Relaxed structures: P-4m2 HgCdTe2(001) [zincblende (100)] on P42/mnm TiO2(100)

4 cells of HgCdTe2(001) on 6 of TiO2(100), with [010] along [001]; the film is strained by −0.5% and −3.8% in the plane and +3.0% along its normal. The learned potential PET-MAD placed the film on the substrate, for up to three pairs of terminations. DFT then relaxed up to 6 Å on each side of the interface, with the rest of the substrate held and the rest of the film rigid, and the same atoms of each slab alone.

The interface (16 Cd, 16 Hg, 96 O, 32 Te and 48 Ti atoms), relaxed in r2SCAN+rVV10:
208
Lattice="8.8722 0 0 0 9.175 0 0 0 57.6" pbc="T T F"
O 2.956 1.715 6.805
O 5.913 1.715 6.805
O 8.87 1.715 6.805
O 2.956 6.302 6.805
O 5.913 6.302 6.805
O 8.87 6.302 6.805
Ti 1.475 2.211 7.78
Ti 4.433 2.211 7.78
Ti 7.39 2.211 7.78
Ti 1.475 6.798 7.78
Ti 4.433 6.798 7.78
Ti 7.39 6.798 7.78
O 0.003 3.413 8.562
O 2.96 3.413 8.562
O 5.918 3.413 8.562
O 0.003 8 8.562
O 2.96 8 8.562
O 5.918 8 8.562
O 1.48 1.005 9.148
O 4.437 1.005 9.148
O 7.394 1.005 9.148
O 1.48 5.592 9.148
O 4.437 5.592 9.148
O 7.394 5.592 9.148
Ti 2.948 4.555 10.022
Ti 5.905 4.555 10.022
Ti 8.863 4.555 10.022
Ti 2.948 9.142 10.022
Ti 5.905 9.142 10.022
Ti 8.863 9.142 10.022
O 1.478 3.74 10.917
O 4.436 3.74 10.917
O 7.393 3.74 10.917
O 1.478 8.327 10.917
O 4.436 8.327 10.917
O 7.393 8.327 10.917
O 0.001 1.45 11.431
O 2.958 1.45 11.431
O 5.915 1.45 11.431
O 0.001 6.037 11.431
O 2.958 6.037 11.431
O 5.915 6.037 11.431
Ti 1.479 2.294 12.335
Ti 4.436 2.294 12.335
Ti 7.394 2.294 12.335
Ti 1.479 6.881 12.335
Ti 4.436 6.881 12.335
Ti 7.394 6.881 12.335
O 0 3.192 13.233
O 2.957 3.192 13.233
O 5.915 3.192 13.233
O 0 7.779 13.233
O 2.957 7.779 13.233
O 5.915 7.779 13.233
O 1.479 0.898 13.731
O 4.436 0.898 13.731
O 7.394 0.898 13.731
O 1.479 5.485 13.731
O 4.436 5.485 13.731
O 7.394 5.485 13.731
Ti 0 0 14.629
Ti 2.957 0 14.629
Ti 5.915 0 14.629
Ti 0 4.588 14.629
Ti 2.957 4.588 14.629
Ti 5.915 4.588 14.629
O 1.479 3.689 15.527
O 4.436 3.689 15.527
O 7.394 3.689 15.527
O 1.479 8.277 15.527
O 4.436 8.277 15.527
O 7.394 8.277 15.527
O 0 1.396 16.025
O 2.957 1.396 16.025
O 5.915 1.396 16.025
O 0 5.983 16.025
O 2.957 5.983 16.025
O 5.915 5.983 16.025
Ti 1.479 2.294 16.923
Ti 4.436 2.294 16.923
Ti 7.394 2.294 16.923
Ti 1.479 6.881 16.923
Ti 4.436 6.881 16.923
Ti 7.394 6.881 16.923
O 0 3.192 17.821
O 2.957 3.192 17.821
O 5.915 3.192 17.821
O 0 7.779 17.821
O 2.957 7.779 17.821
O 5.915 7.779 17.821
O 1.479 0.898 18.319
O 4.436 0.898 18.319
O 7.394 0.898 18.319
O 1.479 5.485 18.319
O 4.436 5.485 18.319
O 7.394 5.485 18.319
Ti 0 0 19.216
Ti 2.957 0 19.216
Ti 5.915 0 19.216
Ti 0 4.588 19.216
Ti 2.957 4.588 19.216
Ti 5.915 4.588 19.216
O 1.479 3.728 20.115
O 4.433 3.727 20.11
O 7.397 3.727 20.11
O 1.479 8.322 20.112
O 4.436 8.314 20.113
O 7.394 8.314 20.113
O 0.005 1.431 20.644
O 2.953 1.432 20.644
O 5.915 1.428 20.636
O 0.004 6.026 20.642
O 2.954 6.027 20.642
O 5.914 6.01 20.645
Ti 1.482 2.266 21.55
Ti 4.435 2.267 21.522
Ti 7.4 2.266 21.521
Ti 4.424 6.853 21.524
Ti 7.403 6.852 21.522
Ti 1.478 6.875 21.559
O 0.008 3.309 22.391
O 2.95 3.309 22.392
O 5.915 3.315 22.351
O 2.961 7.908 22.399
O 5.915 7.887 22.362
O 8.868 7.908 22.397
O 1.479 1.112 23.018
O 4.438 1.116 22.982
O 7.391 1.116 22.982
O 1.479 5.696 22.982
O 4.425 5.696 22.996
O 7.405 5.696 22.995
Ti 5.915 4.504 23.737
Ti 5.915 9.095 23.72
Ti 2.972 4.509 23.78
Ti 8.858 4.509 23.778
Ti 2.963 9.111 23.807
Ti 8.867 9.111 23.805
O 4.457 3.905 24.686
O 7.374 3.905 24.685
O 1.478 8.505 24.74
O 4.459 8.553 24.709
O 7.371 8.55 24.707
O 1.478 4.044 24.776
Hg 1.458 6.414 26.677
Hg 5.9 1.773 26.796
Te 3.223 1.705 26.927
Te 8.576 1.706 26.93
Te 4.097 6.31 26.968
Te 7.691 6.311 26.971
Cd 3.647 4.039 28.6
Cd 8.146 4.04 28.602
Cd 3.666 8.62 28.612
Cd 8.127 8.62 28.614
Te 5.896 3.949 30.319
Te 5.896 8.594 30.336
Te 1.461 3.995 30.357
Te 1.461 8.55 30.357
Hg 1.462 1.684 31.977
Hg 5.898 1.684 31.977
Hg 1.462 6.272 31.977
Hg 5.898 6.272 31.977
Te 3.679 1.683 33.721
Te 8.116 1.683 33.721
Te 3.679 6.271 33.721
Te 8.116 6.271 33.721
Cd 3.678 3.977 35.36
Cd 8.114 3.977 35.36
Cd 3.678 8.564 35.36
Cd 8.114 8.564 35.36
Te 1.46 3.977 37.084
Te 5.896 3.977 37.084
Te 1.46 8.565 37.084
Te 5.896 8.565 37.084
Hg 1.462 1.684 38.733
Hg 5.898 1.684 38.733
Hg 1.462 6.272 38.733
Hg 5.898 6.272 38.733
Te 3.679 1.683 40.477
Te 8.116 1.683 40.477
Te 3.679 6.271 40.477
Te 8.116 6.271 40.477
Cd 3.678 3.977 42.115
Cd 8.114 3.977 42.115
Cd 3.678 8.564 42.115
Cd 8.114 8.564 42.115
Te 1.46 3.977 43.839
Te 5.896 3.977 43.839
Te 1.46 8.565 43.839
Te 5.896 8.565 43.839
Hg 1.462 1.684 45.488
Hg 5.898 1.684 45.488
Hg 1.462 6.272 45.488
Hg 5.898 6.272 45.488
Te 3.666 1.672 47.23
Te 8.127 1.67 47.231
Te 3.691 6.258 47.231
Te 8.102 6.259 47.23
Cd 3.681 3.964 48.871
Cd 8.111 3.965 48.867
Cd 3.675 8.552 48.867
Cd 8.117 8.551 48.871
Te 1.457 4.316 50.647
Te 5.893 8.903 50.647
Te 5.898 3.63 50.657
Te 1.462 8.217 50.657
Hg 1.459 1.68 50.767
Hg 5.895 6.267 50.767

The strained slab of P-4m2 HgCdTe2(001) [zincblende (100)] alone (16 Cd, 16 Hg and 32 Te atoms), relaxed in r2SCAN+rVV10:
64
Lattice="8.8722 0 0 0 9.175 0 0 0 38.4" pbc="T T F"
Hg 5.899 1.727 7.207
Hg 1.463 6.315 7.208
Te 3.256 1.731 7.345
Te 8.541 1.73 7.345
Te 4.105 6.318 7.345
Te 7.692 6.317 7.345
Cd 3.681 4.025 9.038
Cd 8.117 4.024 9.037
Cd 3.68 8.613 9.037
Cd 8.117 8.611 9.038
Te 1.463 4.041 10.772
Te 5.899 4.001 10.772
Te 1.462 8.589 10.772
Te 5.898 8.629 10.772
Hg 1.463 1.727 12.409
Hg 5.899 1.727 12.409
Hg 1.463 6.315 12.409
Hg 5.899 6.315 12.409
Te 3.68 1.726 14.153
Te 8.116 1.726 14.153
Te 3.68 6.314 14.153
Te 8.116 6.314 14.153
Cd 3.679 4.02 15.792
Cd 8.115 4.02 15.792
Cd 3.679 8.607 15.792
Cd 8.115 8.607 15.792
Te 1.461 4.02 17.515
Te 5.897 4.02 17.515
Te 1.461 8.608 17.515
Te 5.897 8.608 17.515
Hg 1.463 1.727 19.165
Hg 5.899 1.727 19.165
Hg 1.463 6.315 19.165
Hg 5.899 6.315 19.165
Te 3.68 1.726 20.909
Te 8.116 1.726 20.909
Te 3.68 6.314 20.909
Te 8.116 6.314 20.909
Cd 3.679 4.02 22.547
Cd 8.115 4.02 22.547
Cd 3.679 8.607 22.547
Cd 8.115 8.607 22.547
Te 1.461 4.02 24.271
Te 5.897 4.02 24.271
Te 1.461 8.608 24.271
Te 5.897 8.608 24.271
Hg 1.463 1.727 25.92
Hg 5.899 1.727 25.92
Hg 1.463 6.315 25.92
Hg 5.899 6.315 25.92
Te 3.667 1.715 27.662
Te 8.128 1.713 27.663
Te 3.692 6.301 27.663
Te 8.103 6.302 27.662
Cd 3.682 4.007 29.303
Cd 8.112 4.008 29.299
Cd 3.676 8.595 29.299
Cd 8.118 8.594 29.303
Te 5.899 3.672 31.089
Te 1.458 4.359 31.079
Te 1.463 8.26 31.089
Te 5.894 8.946 31.079
Hg 1.46 1.723 31.199
Hg 5.896 6.31 31.199
